Relaxed structures from a DFT study of Ti on Ga's site in GaAs (F-43m)

They can include metastable forms and reference structures, such as a clean host or a free molecule. Learned potentials proposed many of the starting structures, and made any amorphous part.

A periodic cell (As128Ga127Ti, charge +1), relaxed in r2SCAN:
256
Lattice="-11.3357 11.3357 11.3357 11.3357 -11.3357 11.3357 11.3357 11.3357 -11.3357" pbc="T T T"
Ga 11.315 8.479 -8.479
Ga 8.478 11.316 -8.479
As 7.082 7.082 -7.082
As 12.756 7.08 -7.079
As 9.917 9.918 -7.073
As 7.079 12.756 -7.079
Ga 5.664 5.665 -5.665
Ga 11.329 5.664 -5.663
Ga 8.494 8.495 -5.659
Ga 5.663 11.329 -5.663
As 12.752 4.251 -4.251
As 4.251 12.752 -4.251
As 7.084 4.25 -4.25
As 4.25 7.085 -4.25
As 9.917 7.083 -4.247
As 7.083 9.918 -4.247
Ga 5.672 2.832 -2.831
Ga 11.334 2.834 -2.834
Ga 16.994 2.841 -2.841
Ga 2.831 5.673 -2.832
Ga 8.5 5.665 -2.831
Ga 14.166 5.67 -2.835
Ga 5.665 8.501 -2.831
Ga 11.334 8.501 -2.83
Ga 2.834 11.335 -2.834
Ga 8.5 11.334 -2.83
Ga 5.67 14.167 -2.835
Ga 2.84 16.995 -2.841
As 1.428 1.429 -1.428
As 7.089 1.417 -1.417
As 12.751 1.418 -1.417
As 18.409 1.418 -1.418
As 4.256 4.256 -1.42
As 9.919 4.251 -1.416
As 15.583 4.252 -1.418
As 1.417 7.09 -1.417
As 7.084 7.085 -1.416
As 12.752 7.085 -1.416
As 4.25 9.92 -1.416
As 9.918 9.918 -1.415
As 1.417 12.752 -1.417
As 7.084 12.752 -1.416
As 4.252 15.583 -1.418
As 1.418 18.409 -1.418
Ti 0 0 0
Ga 5.679 0 0
Ga 11.335 0 0
Ga 16.991 0 0
Ga 8.505 2.835 0.002
Ga 14.166 2.835 -0.001
Ga 2.857 2.857 0.02
Ga 0 5.68 0
Ga 5.672 5.672 0.007
Ga 11.335 5.668 0
Ga 2.834 8.505 0.002
Ga 8.501 8.502 0.002
Ga 0 11.336 0
Ga 5.667 11.336 0
Ga 2.834 14.166 -0.001
Ga 0 16.992 0
As 1.428 -1.428 1.429
As 7.089 -1.417 1.417
As 12.751 -1.417 1.418
As 18.409 -1.418 1.418
As -1.429 1.429 1.429
As 4.262 1.418 1.418
As 9.92 1.418 1.418
As 15.582 1.417 1.417
As 1.418 4.262 1.418
As 7.088 4.253 1.418
As 12.751 4.251 1.417
As -1.417 7.09 1.417
As 4.252 7.088 1.418
As 9.919 7.085 1.416
As 1.417 9.92 1.418
As 7.084 9.919 1.416
As -1.418 12.751 1.418
As 4.25 12.752 1.417
As 1.417 15.582 1.417
As -1.419 18.409 1.418
Ga 5.672 -2.832 2.832
Ga 11.334 -2.834 2.834
Ga 16.994 -2.841 2.841
Ga 8.505 0.002 2.835
Ga 14.166 -0.001 2.835
Ga 5.676 2.841 2.841
Ga 11.337 2.834 2.834
Ga 16.998 2.832 2.832
Ga -2.832 5.673 2.832
Ga 2.841 5.677 2.841
Ga 8.504 5.67 2.836
Ga 14.17 5.665 2.831
Ga 0.001 8.505 2.835
Ga 5.67 8.505 2.836
Ga 11.337 8.501 2.831
Ga -2.834 11.334 2.834
Ga 2.834 11.337 2.834
Ga 8.5 11.337 2.831
Ga -0.002 14.166 2.835
Ga 5.665 14.171 2.831
Ga -2.841 16.995 2.841
Ga 2.831 16.999 2.832
Ga 2.857 0.02 2.857
Ga 0.02 2.857 2.857
As 12.753 7.083 4.248
As 9.918 9.919 4.247
As 7.083 12.754 4.248
As 12.752 -4.251 4.251
As 7.084 -4.25 4.25
As 4.256 -1.42 4.256
As 9.919 -1.416 4.251
As 15.583 -1.418 4.253
As 1.418 1.418 4.262
As 7.088 1.418 4.253
As 12.751 1.417 4.251
As -1.421 4.256 4.256
As 4.253 4.254 4.254
As 9.919 4.251 4.251
As 15.587 4.25 4.25
As -4.25 7.084 4.25
As 1.417 7.088 4.253
As 7.085 7.086 4.252
As -1.417 9.92 4.251
As 4.251 9.919 4.251
As -4.251 12.752 4.251
As 1.416 12.752 4.251
As -1.418 15.583 4.253
As 4.25 15.587 4.25
Ga 5.664 -5.665 5.665
Ga 11.329 -5.664 5.664
Ga 2.831 -2.832 5.673
Ga 8.5 -2.831 5.666
Ga 14.166 -2.835 5.671
Ga 0 0 5.68
Ga 5.672 0.007 5.672
Ga 11.335 0 5.668
Ga -2.832 2.832 5.673
Ga 2.841 2.841 5.677
Ga 8.504 2.835 5.671
Ga 14.17 2.831 5.666
Ga -5.665 5.665 5.665
Ga 0.006 5.672 5.672
Ga 5.671 5.671 5.671
Ga 11.342 5.664 5.664
Ga -2.831 8.501 5.666
Ga 2.835 8.505 5.671
Ga 8.503 8.504 5.663
Ga -5.664 11.329 5.664
Ga 0 11.336 5.668
Ga 5.663 11.342 5.664
Ga -2.836 14.167 5.671
Ga 2.83 14.171 5.666
As 7.082 -7.082 7.082
As 12.756 -7.079 7.08
As 4.25 -4.25 7.085
As 9.917 -4.247 7.084
As 1.417 -1.417 7.09
As 7.084 -1.417 7.085
As 12.752 -1.416 7.085
As -1.417 1.417 7.09
As 4.252 1.418 7.089
As 9.919 1.416 7.085
As 12.753 4.248 7.084
As -4.25 4.25 7.085
As 1.417 4.252 7.089
As 7.085 4.251 7.086
As -7.083 7.082 7.082
As -1.417 7.085 7.085
As 4.251 7.086 7.086
As 9.915 7.08 7.08
As -4.248 9.918 7.084
As 1.416 9.919 7.085
As 7.079 9.915 7.08
As -7.08 12.756 7.08
As -1.417 12.752 7.085
As 4.247 12.754 7.084
Ga 11.315 -8.479 8.479
Ga 8.494 -5.659 8.495
Ga 5.665 -2.831 8.501
Ga 11.334 -2.83 8.501
Ga 2.834 0.001 8.505
Ga 8.501 0.001 8.502
Ga 0.001 2.835 8.505
Ga 5.67 2.835 8.505
Ga 11.337 2.831 8.501
Ga -2.831 5.665 8.501
Ga 2.835 5.67 8.505
Ga 8.503 5.663 8.504
Ga -5.66 8.495 8.495
Ga 0.001 8.502 8.502
Ga 5.662 8.504 8.504
Ga 11.355 8.479 8.479
Ga -8.479 11.316 8.479
Ga -2.831 11.334 8.501
Ga 2.83 11.337 8.501
Ga 8.478 11.356 8.479
As 9.917 -7.073 9.918
As 7.083 -4.247 9.918
As 4.25 -1.416 9.92
As 9.918 -1.416 9.919
As 1.417 1.417 9.92
As 7.084 1.416 9.919
As 9.918 4.246 9.919
As -1.417 4.251 9.92
As 4.251 4.251 9.919
As -4.248 7.083 9.918
As 1.416 7.085 9.919
As 7.079 7.08 9.915
As -7.074 9.918 9.918
As -1.416 9.918 9.919
As 4.246 9.919 9.919
As 9.907 9.907 9.907
Ga 8.478 -8.479 11.316
Ga 5.663 -5.664 11.329
Ga 2.834 -2.834 11.335
Ga 8.5 -2.83 11.335
Ga 0 0 11.336
Ga 5.667 0 11.336
Ga -2.834 2.834 11.335
Ga 2.834 2.834 11.337
Ga 8.5 2.831 11.337
Ga -5.664 5.664 11.329
Ga 0 5.668 11.336
Ga 5.663 5.664 11.343
Ga -8.479 8.479 11.316
Ga -2.831 8.501 11.335
Ga 2.83 8.501 11.337
Ga 8.479 8.479 11.356
As 7.079 -7.079 12.756
As 4.251 -4.251 12.753
As 1.417 -1.417 12.752
As 7.084 -1.416 12.752
As -1.418 1.417 12.752
As 4.25 1.417 12.752
As 7.083 4.248 12.754
As -4.251 4.251 12.753
As 1.416 4.251 12.752
As -7.08 7.08 12.757
As -1.417 7.085 12.752
As 4.247 7.083 12.754
Ga 5.67 -2.835 14.167
Ga 2.834 -0.001 14.166
Ga -0.002 2.835 14.166
Ga 5.665 2.831 14.171
Ga -2.836 5.67 14.167
Ga 2.83 5.665 14.171
As 4.252 -1.418 15.583
As 1.417 1.417 15.582
As -1.418 4.253 15.583
As 4.25 4.25 15.587
Ga 2.84 -2.841 16.995
Ga 0 0 16.992
Ga -2.841 2.841 16.995
Ga 2.831 2.832 16.999
As 1.418 -1.418 18.41
As -1.419 1.418 18.41

A periodic cell (As128Ga127Ti, net moment 1 μB), relaxed in r2SCAN:
256
Lattice="-11.3357 11.3357 11.3357 11.3357 -11.3357 11.3357 11.3357 11.3357 -11.3357" pbc="T T T"
Ga 11.34 8.485 -8.476
Ga 8.483 11.342 -8.475
As 7.084 7.086 -7.084
As 12.753 7.07 -7.064
As 9.915 9.917 -7.076
As 7.069 12.755 -7.064
Ga 5.668 5.668 -5.669
Ga 11.332 5.658 -5.655
Ga 17.002 5.667 -5.666
Ga 8.499 8.501 -5.662
Ga 5.657 11.334 -5.655
As 7.084 4.251 -4.251
As 4.25 7.085 -4.251
As 12.752 4.244 -4.244
As 9.916 7.083 -4.246
As 7.081 9.918 -4.246
As 4.243 12.754 -4.243
Ga 11.334 2.829 -2.83
Ga 17.005 2.832 -2.833
Ga 8.5 5.666 -2.831
Ga 14.169 5.665 -2.831
Ga 5.665 8.501 -2.831
Ga 11.334 8.501 -2.831
Ga 2.828 11.335 -2.829
Ga 8.5 11.336 -2.832
Ga 5.665 14.17 -2.831
Ga 2.832 17.006 -2.833
As 7.082 1.415 -1.417
As 12.752 1.414 -1.415
As 9.917 4.248 -1.415
As 15.587 4.249 -1.417
As 4.254 4.254 -1.42
As 7.084 7.084 -1.416
As 12.752 7.083 -1.416
As 4.248 9.918 -1.415
As 9.917 9.919 -1.416
As 1.414 12.754 -1.414
As 7.083 12.753 -1.416
As 4.248 15.587 -1.416
Ti -0.002 0 -0.001
Ga 5.664 0 0
Ga 11.334 0 0.001
Ga 17.004 0 0
Ga 2.839 2.84 -0.002
Ga 8.499 2.832 0
Ga 14.17 2.832 0
Ga -0.001 5.665 0
Ga 5.668 5.669 0.001
Ga 11.334 5.666 0
Ga 2.832 8.499 0
Ga 8.501 8.502 0.001
Ga -0.001 11.335 0.001
Ga 5.665 11.335 0
Ga 2.832 14.171 0.001
Ga -0.001 17.006 0.001
As 7.081 -1.416 1.419
As 12.752 -1.414 1.417
As 18.422 -1.414 1.419
As 4.246 1.414 1.42
As 9.916 1.415 1.417
As 15.587 1.416 1.418
As 1.413 4.247 1.419
As 7.082 4.249 1.417
As 12.751 4.248 1.416
As -1.417 7.083 1.417
As 4.248 7.083 1.416
As 9.918 7.083 1.416
As 1.414 9.917 1.416
As 7.083 9.918 1.416
As -1.416 12.754 1.417
As 4.248 12.753 1.417
As 1.415 15.588 1.418
As -1.415 18.424 1.419
As 1.438 -1.439 1.464
As -1.441 1.439 1.464
Ga 5.667 -2.833 2.838
Ga 11.334 -2.829 2.831
Ga 17.004 -2.832 2.834
Ga 8.499 0 2.836
Ga 14.169 0.001 2.836
Ga 5.664 2.833 2.834
Ga 11.335 2.83 2.831
Ga 17.002 2.832 2.837
Ga -2.834 5.668 2.836
Ga 2.832 5.665 2.833
Ga 8.5 5.666 2.832
Ga 14.169 5.666 2.831
Ga -0.001 8.5 2.835
Ga 5.666 8.5 2.831
Ga 11.335 8.5 2.832
Ga -2.831 11.334 2.83
Ga 2.829 11.335 2.831
Ga 8.5 11.336 2.832
Ga -0.001 14.17 2.836
Ga 5.665 14.17 2.832
Ga -2.834 17.006 2.834
Ga 2.831 17.003 2.838
Ga 2.85 -0.006 2.861
Ga -0.007 2.851 2.86
As 12.752 -4.244 4.245
As 9.916 4.245 4.245
As 7.082 7.082 4.247
As 12.753 7.082 4.247
As 4.244 9.917 4.244
As 9.918 9.918 4.247
As -4.245 12.753 4.244
As 7.082 12.753 4.247
As 7.083 -4.252 4.252
As 4.264 -1.419 4.272
As 9.917 -1.416 4.252
As 15.586 -1.417 4.253
As 1.418 1.42 4.26
As 7.082 1.417 4.253
As 12.751 1.417 4.252
As 4.249 4.25 4.252
As -1.42 4.265 4.271
As 15.585 4.251 4.251
As -4.253 7.085 4.251
As 1.416 7.084 4.252
As -1.417 9.918 4.251
As 1.416 12.752 4.252
As -1.418 15.587 4.252
As 4.25 15.586 4.252
Ga 11.332 -5.658 5.656
Ga 2.834 -2.836 5.677
Ga 8.5 -2.834 5.669
Ga 14.168 -2.833 5.668
Ga -0.002 0.001 5.672
Ga 5.675 0.002 5.681
Ga 11.334 0 5.669
Ga -2.837 2.836 5.676
Ga 2.834 2.836 5.674
Ga 8.5 2.834 5.668
Ga 14.168 2.834 5.669
Ga -5.67 5.668 5.669
Ga 0.001 5.678 5.68
Ga 5.666 5.667 5.667
Ga 11.337 5.658 5.656
Ga -2.835 8.502 5.668
Ga 2.833 8.502 5.668
Ga 8.499 8.5 5.659
Ga -0.001 11.335 5.668
Ga 5.658 11.337 5.656
Ga -2.834 14.169 5.668
Ga 2.833 14.169 5.669
As 7.085 -7.086 7.084
As 4.251 -4.253 7.09
As 9.917 -4.251 7.084
As 1.415 -1.417 7.089
As 7.089 -1.417 7.092
As 12.751 -1.417 7.086
As -1.418 1.418 7.089
As 4.251 1.419 7.09
As 9.918 1.418 7.086
As -4.255 4.253 7.09
As 1.417 4.254 7.09
As 7.083 4.251 7.085
As 12.752 4.252 7.085
As -1.419 7.091 7.092
As 4.25 7.085 7.085
As 9.915 7.07 7.065
As -4.253 9.918 7.084
As 1.416 9.918 7.085
As 7.07 9.916 7.064
As -1.418 12.751 7.085
As 4.251 12.752 7.084
Ga 8.502 -5.67 8.502
Ga 14.167 -5.668 8.499
Ga 5.668 -2.835 8.505
Ga 11.335 -2.835 8.502
Ga 2.833 0.001 8.504
Ga 8.504 0.001 8.506
Ga -0.001 2.836 8.504
Ga 5.668 2.835 8.505
Ga 11.335 2.835 8.502
Ga -2.836 5.67 8.505
Ga 2.834 5.671 8.505
Ga 8.502 5.667 8.5
Ga -5.671 8.503 8.503
Ga -0.001 8.506 8.506
Ga 5.667 8.504 8.499
Ga 11.329 8.484 8.476
Ga -2.837 11.335 8.501
Ga 2.834 11.335 8.501
Ga 8.484 11.329 8.475
Ga -5.668 14.167 8.499
As 9.921 -7.088 9.916
As 7.085 -4.252 9.919
As 12.75 -4.253 9.919
As 4.251 -1.417 9.92
As 9.92 -1.418 9.921
As 1.416 1.418 9.92
As 7.085 1.418 9.921
As -1.418 4.253 9.92
As 4.25 4.252 9.921
As 9.918 4.252 9.919
As -4.254 7.087 9.92
As 1.416 7.088 9.921
As 7.08 7.081 9.917
As 12.748 7.088 9.917
As -7.089 9.921 9.917
As -1.42 9.921 9.921
As 4.251 9.92 9.918
As 9.894 9.895 9.872
As 7.087 12.749 9.916
Ga 8.495 -8.497 11.337
Ga 5.665 -5.667 11.335
Ga 2.833 -2.834 11.335
Ga 8.502 -2.836 11.336
Ga -0.001 0 11.335
Ga 5.668 0 11.336
Ga -2.835 2.835 11.336
Ga 2.833 2.835 11.336
Ga 8.502 2.835 11.336
Ga -5.668 5.666 11.335
Ga -0.001 5.67 11.336
Ga 5.665 5.667 11.338
Ga -8.497 8.496 11.338
Ga -2.838 8.504 11.337
Ga 2.834 8.504 11.336
Ga 8.494 8.496 11.335
As 7.081 -7.082 12.755
As 4.25 -4.251 12.751
As 1.416 -1.417 12.751
As 7.086 -1.418 12.751
As -1.418 1.418 12.751
As 4.251 1.418 12.752
As -4.252 4.251 12.752
As 1.416 4.253 12.752
As 7.086 4.252 12.753
As -7.083 7.081 12.756
As -1.419 7.088 12.752
As 4.251 7.088 12.753
Ga 5.668 -2.835 14.167
Ga 2.834 0 14.167
Ga -0.001 2.835 14.168
Ga 5.669 2.835 14.168
Ga -2.836 5.67 14.168
Ga 2.833 5.67 14.168
As 4.252 -1.418 15.582
As 1.416 1.417 15.583
As -1.419 4.253 15.582
As 4.252 4.254 15.582
Ga 2.834 -2.836 16.998
Ga -0.001 0 16.999
Ga 5.676 -0.002 16.991
Ga -2.836 2.835 16.998
Ga 2.835 2.835 16.995
As 4.249 -4.25 18.42
As 1.419 -1.42 18.412
As -1.42 1.419 18.411
As 4.265 1.419 18.4
As 1.418 4.265 18.399
Ga 2.85 0.005 19.811
Ga 0.005 2.851 19.811
As 1.439 1.439 21.207

A periodic cell (As128Ga127Ti, charge -1, net moment 2 μB), relaxed in r2SCAN:
256
Lattice="-11.3357 11.3357 11.3357 11.3357 -11.3357 11.3357 11.3357 11.3357 -11.3357" pbc="T T T"
Ga 11.363 8.491 -8.49
Ga 8.49 11.364 -8.49
As 7.088 7.088 -7.088
As 12.754 7.064 -7.064
As 9.919 9.919 -7.093
As 7.063 12.755 -7.064
Ga 5.672 5.672 -5.672
Ga 11.338 5.656 -5.656
Ga 8.508 8.509 -5.676
Ga 5.656 11.339 -5.656
As 7.088 4.254 -4.254
As 4.254 7.089 -4.254
As 9.919 7.085 -4.252
As 7.085 9.919 -4.252
As 12.753 4.242 -4.241
As 4.241 12.754 -4.241
Ga 5.669 2.838 -2.838
Ga 11.336 2.828 -2.828
Ga 17.011 2.827 -2.826
Ga 2.838 5.67 -2.838
Ga 8.504 5.671 -2.836
Ga 14.171 5.665 -2.83
Ga 5.67 8.505 -2.836
Ga 11.337 8.502 -2.837
Ga 2.828 11.336 -2.828
Ga 8.502 11.337 -2.838
Ga 5.664 14.171 -2.83
Ga 2.826 17.012 -2.826
As 1.455 1.456 -1.455
As 7.08 1.417 -1.416
As 12.755 1.414 -1.414
As 18.429 1.416 -1.416
As 4.271 4.272 -1.419
As 9.918 4.25 -1.416
As 15.588 4.25 -1.416
As 1.416 7.081 -1.416
As 7.093 7.094 -1.418
As 12.752 7.085 -1.417
As 4.25 9.918 -1.416
As 9.921 9.922 -1.419
As 1.414 12.755 -1.414
As 7.085 12.752 -1.417
As 4.25 15.588 -1.416
As 1.416 18.429 -1.416
Ti 0 0 0
Ga 5.656 0 0
Ga 11.335 0 0
Ga 17.014 0 0
Ga 2.844 2.845 -0.028
Ga 8.497 2.833 -0.001
Ga 14.173 2.833 0.002
Ga -0.001 5.657 0
Ga 5.679 5.68 -0.003
Ga 11.335 5.668 0
Ga 2.833 8.498 -0.001
Ga 8.507 8.507 0
Ga -0.001 11.336 0
Ga 5.667 11.336 0
Ga 2.833 14.174 0.002
Ga -0.001 17.015 0
As 7.08 -1.417 1.417
As 12.755 -1.414 1.414
As 18.429 -1.416 1.416
As 4.241 1.416 1.417
As 9.915 1.414 1.414
As 15.59 1.417 1.417
As 1.416 4.242 1.417
As 7.082 4.25 1.417
As 12.753 4.25 1.417
As -1.417 7.081 1.417
As 4.25 7.083 1.417
As 9.919 7.086 1.418
As 1.413 9.916 1.414
As 7.085 9.919 1.418
As -1.415 12.755 1.415
As 4.25 12.753 1.417
As 1.416 15.591 1.417
As -1.417 18.429 1.417
As 1.455 -1.456 1.456
As -1.456 1.456 1.456
Ga 5.669 -2.838 2.839
Ga 11.336 -2.828 2.829
Ga 17.011 -2.827 2.827
Ga 2.844 -0.028 2.845
Ga 8.497 -0.002 2.834
Ga 14.173 0.002 2.834
Ga -0.029 2.845 2.845
Ga 5.659 2.827 2.827
Ga 11.334 2.828 2.829
Ga 17.001 2.838 2.839
Ga -2.839 5.669 2.839
Ga 2.826 5.66 2.827
Ga 8.499 5.665 2.831
Ga 14.166 5.671 2.836
Ga -0.002 8.498 2.834
Ga 5.664 8.5 2.831
Ga 11.333 8.502 2.838
Ga -2.829 11.336 2.829
Ga 2.828 11.335 2.829
Ga 8.502 11.334 2.838
Ga 0.001 14.173 2.834
Ga 5.67 14.167 2.836
Ga -2.827 17.011 2.827
Ga 2.838 17.002 2.839
As 12.753 -4.242 4.242
As 1.416 1.416 4.242
As 4.247 4.248 4.248
As 9.917 4.242 4.242
As 7.081 7.082 4.247
As 4.241 9.918 4.242
As -4.242 12.754 4.242
As 7.088 -4.254 4.255
As 4.271 -1.419 4.272
As 9.918 -1.416 4.251
As 15.588 -1.416 4.25
As 7.082 1.416 4.251
As 12.753 1.416 4.251
As -1.42 4.272 4.272
As 15.582 4.254 4.254
As -4.255 7.089 4.255
As 1.416 7.083 4.251
As 12.751 7.086 4.253
As -1.417 9.918 4.251
As 9.918 9.919 4.255
As 1.416 12.753 4.251
As 7.085 12.752 4.253
As -1.417 15.588 4.251
As 4.254 15.582 4.255
Ga 5.672 -5.672 5.673
Ga 11.338 -5.656 5.657
Ga 2.838 -2.838 5.67
Ga 8.504 -2.836 5.671
Ga 14.171 -2.831 5.665
Ga -0.001 0 5.657
Ga 5.679 -0.003 5.68
Ga 11.335 0 5.668
Ga -2.839 2.838 5.67
Ga 2.826 2.827 5.66
Ga 8.499 2.831 5.665
Ga 14.166 2.836 5.671
Ga -5.673 5.672 5.673
Ga -0.004 5.679 5.68
Ga 5.663 5.663 5.664
Ga 11.332 5.656 5.657
Ga -2.837 8.505 5.671
Ga 2.83 8.5 5.665
Ga 8.497 8.497 5.667
Ga -5.657 11.339 5.657
Ga -0.001 11.336 5.668
Ga 5.656 11.332 5.657
Ga -2.831 14.171 5.665
Ga 2.835 14.166 5.671
As 7.088 -7.088 7.089
As 12.754 -7.064 7.064
As 4.254 -4.254 7.09
As 9.919 -4.253 7.086
As 1.416 -1.417 7.081
As 7.093 -1.418 7.094
As 12.752 -1.417 7.086
As -1.417 1.417 7.081
As 4.25 1.416 7.083
As 9.919 1.418 7.086
As 7.081 4.247 7.082
As -4.255 4.254 7.089
As 1.416 4.25 7.083
As 12.751 4.253 7.086
As -7.089 7.088 7.089
As -1.419 7.094 7.094
As 4.246 7.082 7.082
As 9.916 7.064 7.064
As -4.253 9.919 7.086
As 1.417 9.919 7.086
As 7.063 9.917 7.064
As -7.065 12.755 7.064
As -1.418 12.752 7.086
As 4.252 12.752 7.086
Ga 11.363 -8.491 8.491
Ga 8.508 -5.676 8.509
Ga 5.67 -2.836 8.505
Ga 11.337 -2.838 8.503
Ga 2.833 -0.002 8.498
Ga 8.507 -0.001 8.508
Ga -0.002 2.833 8.498
Ga 5.664 2.831 8.5
Ga 11.333 2.838 8.503
Ga -2.837 5.671 8.505
Ga 2.83 5.665 8.5
Ga 8.497 5.666 8.498
Ga -5.677 8.509 8.509
Ga -0.001 8.507 8.508
Ga 5.666 8.497 8.498
Ga 11.307 8.491 8.491
Ga -2.839 11.337 8.503
Ga 2.837 11.334 8.503
Ga 8.49 11.307 8.491
Ga -8.491 11.364 8.491
As 9.919 -7.093 9.92
As 7.085 -4.253 9.92
As 4.25 -1.417 9.919
As 9.921 -1.42 9.922
As 1.413 1.414 9.916
As 7.085 1.417 9.92
As 4.241 4.242 9.918
As -1.417 4.25 9.919
As 9.918 4.255 9.919
As -4.253 7.086 9.92
As 1.417 7.085 9.92
As 7.063 7.064 9.917
As -7.094 9.92 9.92
As -1.42 9.922 9.922
As 4.254 9.919 9.919
As 9.879 9.88 9.88
Ga 5.656 -5.656 11.339
Ga 2.828 -2.828 11.337
Ga 8.502 -2.838 11.338
Ga -0.001 0 11.336
Ga 5.667 0 11.336
Ga -2.829 2.828 11.337
Ga 2.828 2.828 11.335
Ga 8.502 2.838 11.334
Ga -5.657 5.656 11.339
Ga -0.001 5.668 11.336
Ga 5.656 5.656 11.333
Ga -2.839 8.502 11.338
Ga 2.837 8.502 11.334
Ga 8.49 8.491 11.308
Ga 8.49 -8.491 11.364
Ga -8.491 8.491 11.364
As 7.063 -7.064 12.755
As 4.241 -4.242 12.754
As 1.413 -1.414 12.756
As 7.085 -1.418 12.753
As -1.415 1.414 12.756
As 4.25 1.416 12.754
As -4.242 4.242 12.754
As 1.416 4.25 12.753
As 7.085 4.253 12.752
As -7.065 7.064 12.755
As -1.418 7.085 12.752
As 4.252 7.085 12.752
Ga 5.664 -2.831 14.172
Ga 2.833 0.002 14.174
Ga 0.001 2.833 14.174
Ga 5.67 2.836 14.167
Ga -2.831 5.665 14.172
Ga 2.835 5.671 14.167
As 4.249 -1.416 15.589
As 1.416 1.417 15.591
As -1.417 4.25 15.589
As 4.253 4.254 15.583
Ga 2.826 -2.827 17.012
Ga -0.001 0 17.015
Ga -2.827 2.827 17.012
Ga 2.838 2.838 17.002
As 1.416 -1.416 18.43
As -1.417 1.416 18.43
